Relaxed structures from a DFT study of these cases:
- (1-ethyl-1,4-cyclohexadiene)(ethylbenzene)ruthenium adsorbed on a full inhibitor layer of butanal (bound by butanal → C4H7O* + ½ H2; 5.6 per nm²) on bare TiN(100)
- the reaction [C4H7O]* + Ru(PhEt)(Et-chd) → [C4H7O]Ru(PhEt)* + Et-chd (Ru(PhEt)(Et-chd) = (1-ethyl-1,4-cyclohexadiene)(ethylbenzene)ruthenium) at a full inhibitor layer of butanal (bound by butanal → C4H7O* + ½ H2; 5.6 per nm²) on bare TiN(100)
- the reaction Ru(PhEt)(Et-chd) → Ru(PhEt)* + Et-chd* (Ru(PhEt)(Et-chd) = (1-ethyl-1,4-cyclohexadiene)(ethylbenzene)ruthenium) at a full inhibitor layer of butanal (bound by butanal → C4H7O* + ½ H2; 5.6 per nm²) on bare TiN(100)
- (1-ethyl-1,4-cyclohexadiene)(ethylbenzene)ruthenium adsorbed on a full inhibitor layer of butanal (bound by butanal → C4H7O* + ½ H2; 5.6 per nm²), less one molecule per cell, on bare TiN(100)
- the reaction [C4H7O]* + Ru(PhEt)(Et-chd) → [C4H7O]Ru(PhEt)* + Et-chd (Ru(PhEt)(Et-chd) = (1-ethyl-1,4-cyclohexadiene)(ethylbenzene)ruthenium) at a full inhibitor layer of butanal (bound by butanal → C4H7O* + ½ H2; 5.6 per nm²), less one molecule per cell, on bare TiN(100)
- the reaction Ru(PhEt)(Et-chd) → Ru(PhEt)* + Et-chd* (Ru(PhEt)(Et-chd) = (1-ethyl-1,4-cyclohexadiene)(ethylbenzene)ruthenium) at a full inhibitor layer of butanal (bound by butanal → C4H7O* + ½ H2; 5.6 per nm²), less one molecule per cell, on bare TiN(100)

They can include metastable forms and reference structures, such as a clean host or a free molecule. Learned potentials proposed many of the starting structures, and made any amorphous part.

A slab (C44H73N80O9RuTi80), relaxed in r2SCAN+rVV10 with the first 80 atoms held:
287
Lattice="13.3585 0 0 0 13.3585 0 0 0 32.5" pbc="T T F"
N 0 0 6
N 6.679 0 6
Ti 4.676 0.668 6
Ti 11.355 0.668 6
N 2.672 1.336 6
N 9.351 1.336 6
Ti 0.668 2.004 6
Ti 7.347 2.004 6
N 5.343 2.672 6
N 12.023 2.672 6
Ti 3.34 3.34 6
Ti 10.019 3.34 6
N 1.336 4.008 6
N 8.015 4.008 6
Ti 6.011 4.676 6
Ti 12.691 4.676 6
N 4.008 5.343 6
N 10.687 5.343 6
Ti 2.004 6.011 6
Ti 8.683 6.011 6
N 0 6.679 6
N 6.679 6.679 6
Ti 4.676 7.347 6
Ti 11.355 7.347 6
N 2.672 8.015 6
N 9.351 8.015 6
Ti 0.668 8.683 6
Ti 7.347 8.683 6
N 5.343 9.351 6
N 12.023 9.351 6
Ti 3.34 10.019 6
Ti 10.019 10.019 6
N 1.336 10.687 6
N 8.015 10.687 6
Ti 6.011 11.355 6
Ti 12.691 11.355 6
N 4.008 12.023 6
N 10.687 12.023 6
Ti 2.004 12.691 6
Ti 8.683 12.691 6
Ti 0 0 8.112
Ti 6.679 0 8.112
N 4.676 0.668 8.112
N 11.355 0.668 8.112
Ti 2.672 1.336 8.112
Ti 9.351 1.336 8.112
N 0.668 2.004 8.112
N 7.347 2.004 8.112
Ti 5.343 2.672 8.112
Ti 12.023 2.672 8.112
N 3.34 3.34 8.112
N 10.019 3.34 8.112
Ti 1.336 4.008 8.112
Ti 8.015 4.008 8.112
N 6.011 4.676 8.112
N 12.691 4.676 8.112
Ti 4.008 5.343 8.112
Ti 10.687 5.343 8.112
N 2.004 6.011 8.112
N 8.683 6.011 8.112
Ti 0 6.679 8.112
Ti 6.679 6.679 8.112
N 4.676 7.347 8.112
N 11.355 7.347 8.112
Ti 2.672 8.015 8.112
Ti 9.351 8.015 8.112
N 0.668 8.683 8.112
N 7.347 8.683 8.112
Ti 5.343 9.351 8.112
Ti 12.023 9.351 8.112
N 3.34 10.019 8.112
N 10.019 10.019 8.112
Ti 1.336 10.687 8.112
Ti 8.015 10.687 8.112
N 6.011 11.355 8.112
N 12.691 11.355 8.112
Ti 4.008 12.023 8.112
Ti 10.687 12.023 8.112
N 2.004 12.691 8.112
N 8.683 12.691 8.112
Ti 4.675 0.66 10.216
Ti 11.368 0.668 10.229
N 2.674 1.337 10.225
Ti 0.662 1.971 10.209
Ti 7.342 2.025 10.218
N 5.342 2.66 10.247
N 12.021 2.676 10.229
Ti 3.375 3.352 10.208
Ti 10.003 3.352 10.217
N 1.334 4.008 10.231
Ti 6.01 4.649 10.226
Ti 12.657 4.695 10.208
Ti 2.037 6.022 10.237
Ti 8.718 6.007 10.226
N 0 6.682 10.241
N 6.688 6.678 10.248
Ti 4.664 7.347 10.223
Ti 11.33 7.366 10.232
N 2.668 8.021 10.246
Ti 0.653 8.686 10.226
Ti 7.365 8.712 10.228
Ti 3.367 10.017 10.226
Ti 10.019 9.992 10.238
N 1.338 10.683 10.235
Ti 6.002 11.33 10.219
Ti 12.681 11.364 10.232
N 10.683 12.018 10.244
Ti 1.999 12.687 10.223
Ti 8.682 12.671 10.225
N 6.682 13.354 10.237
N 9.351 1.333 10.256
N 8.015 4.013 10.269
N 4.018 5.344 10.264
N 10.69 5.351 10.271
N 9.343 8.012 10.281
N 5.351 9.34 10.274
N 12.021 9.354 10.274
N 8.017 10.689 10.274
N 4.008 12.023 10.26
N 0 13.352 10.268
Ti 2.666 1.332 12.206
Ti 12.039 2.671 12.211
Ti 1.346 4.026 12.203
Ti 0.016 6.68 12.223
Ti 6.669 6.667 12.212
Ti 1.328 10.697 12.211
Ti 10.695 12.042 12.231
Ti 6.676 13.356 12.21
N 4.673 0.663 12.309
Ti 9.347 1.339 12.312
N 0.674 2.017 12.302
N 7.324 1.977 12.309
N 3.307 3.337 12.274
N 10.049 3.341 12.273
N 6.041 4.667 12.314
N 12.719 4.669 12.321
N 8.672 5.998 12.315
N 4.687 7.315 12.288
N 11.367 7.356 12.33
Ti 2.688 7.987 12.317
N 0.679 8.688 12.323
N 7.328 8.674 12.334
N 3.325 10.037 12.268
N 10.016 10.033 12.314
N 6.004 11.359 12.314
N 12.696 11.371 12.335
N 2.003 12.694 12.326
N 8.689 12.712 12.325
N 11.353 0.68 12.351
Ti 5.328 2.642 12.41
Ti 4.007 5.323 12.429
N 2 6.001 12.39
Ti 8.014 4.003 12.45
Ti 10.705 5.337 12.523
Ti 5.345 9.348 12.454
Ti 12.025 9.345 12.549
Ti 8.018 10.705 12.537
Ti 4.007 12.038 12.515
Ti 0.004 0.028 12.551
Ti 9.33 8.008 12.574
O 0.051 0.171 14.421
O 8.236 3.651 14.353
O 4.266 5.059 14.434
O 10.829 5.327 14.362
O 9.178 7.98 14.404
O 4.956 9.158 14.361
O 12.055 9.463 14.386
O 7.927 10.865 14.364
O 3.95 12.057 14.375
H 1.051 2.62 14.554
C 4.77 2.668 14.638
H 8.054 0.989 14.715
H 3.68 2.525 14.67
H 3.519 6.932 14.737
H 0.817 8.03 14.676
C 3.689 9.028 14.706
C 9.139 2.799 14.787
H 6.185 4.298 14.774
C 2.982 7.869 14.814
C 9.025 1.443 14.887
C 5.128 4.067 14.898
H 3.172 9.96 14.931
H 10.884 0.31 14.956
H 5.557 0.693 15.071
H 10.083 3.266 15.079
H 6.195 11.647 15.142
H 13.052 11.063 15.209
H 1.439 5.67 15.279
H 7.46 8.685 15.264
H 2.335 12.946 15.271
H 11.429 6.974 15.409
C 1.595 7.818 15.418
C 12.296 10.293 15.401
C 7.221 11.354 15.382
C 3.163 12.253 15.429
C 0.304 0.916 15.494
C 0.823 2.157 15.51
C 11.209 5.905 15.493
C 8.429 8.233 15.478
C 10.054 0.602 15.613
C 5.464 1.675 15.554
H 6.48 2.025 15.765
H 9.562 13.028 15.902
C 1.32 6.455 16.033
H 1.471 8.611 16.168
H 0.052 0.419 16.431
H 0.306 6.389 16.421
H 5.536 7.572 16.377
H 7.194 5.698 16.489
H 11.314 2.09 16.59
H 2.125 3.387 16.647
Ru 4.461 4.954 16.569
C 11.664 10.223 16.578
C 7.715 11.439 16.624
C 3.331 11.642 16.61
H 3.688 1.116 16.661
C 1.099 2.981 16.727
H 0.452 3.869 16.707
H 11.054 4.201 16.7
C 11.302 5.258 16.665
C 8.822 7.992 16.737
H 10.897 9.462 16.705
H 4.169 10.958 16.728
H 2.02 6.232 16.844
H 8.733 11.09 16.781
C 10.636 1.277 16.856
C 4.689 1.5 16.859
H 9.788 7.525 16.892
C 6.325 5.694 17.139
C 5.377 6.768 17.091
H 3.366 8.619 17.296
H 4.579 2.468 17.354
H 12.705 11.87 17.419
H 11.21 0.564 17.45
H 5.18 0.812 17.549
H 9.842 1.687 17.484
H 5.937 12.212 17.48
H 1.686 12.613 17.531
H 7.657 0.669 17.657
H 7.163 8.944 17.673
C 11.966 11.122 17.728
H 11.788 6.986 17.82
C 2.408 11.825 17.767
C 6.96 11.978 17.789
H 1.814 10.913 17.908
H 6.661 3.705 17.972
C 6.034 4.589 17.976
C 11.664 5.905 17.961
C 8.035 8.346 17.957
H 11.064 11.678 18.018
H 1.635 1.426 18.145
C 0.954 2.277 18.067
C 4.366 6.936 18.112
H 13.295 1.911 18.221
H 12.638 5.534 18.314
C 3.696 8.266 18.278
H 7.645 7.439 18.437
C 7.62 13.219 18.393
H 4.476 8.978 18.582
H 9.256 10.032 18.613
H 6.881 11.21 18.571
C 4.806 4.609 18.689
H 9.638 5.984 18.747
H 0.008 9.775 18.686
H 8.647 13.004 18.698
H 1.184 2.965 18.883
C 4.067 5.826 18.872
C 12.483 10.359 18.949
C 10.623 5.622 19.047
H 1.725 7.658 18.958
C 8.871 9.087 19
H 3.658 13.097 19.01
C 3.126 12.146 19.077
H 4.499 3.724 19.232
H 10.538 4.546 19.22
H 7.075 0.216 19.271
C 2.55 8.301 19.275
H 9.727 8.479 19.301
H 11.728 9.663 19.319
H 3.862 11.374 19.316
H 2.164 9.315 19.374
H 3.239 5.839 19.569
H 12.746 11.037 19.764
H 8.285 9.301 19.897
H 2.421 12.207 19.91
H 10.893 6.094 19.994
H 2.872 7.976 20.266
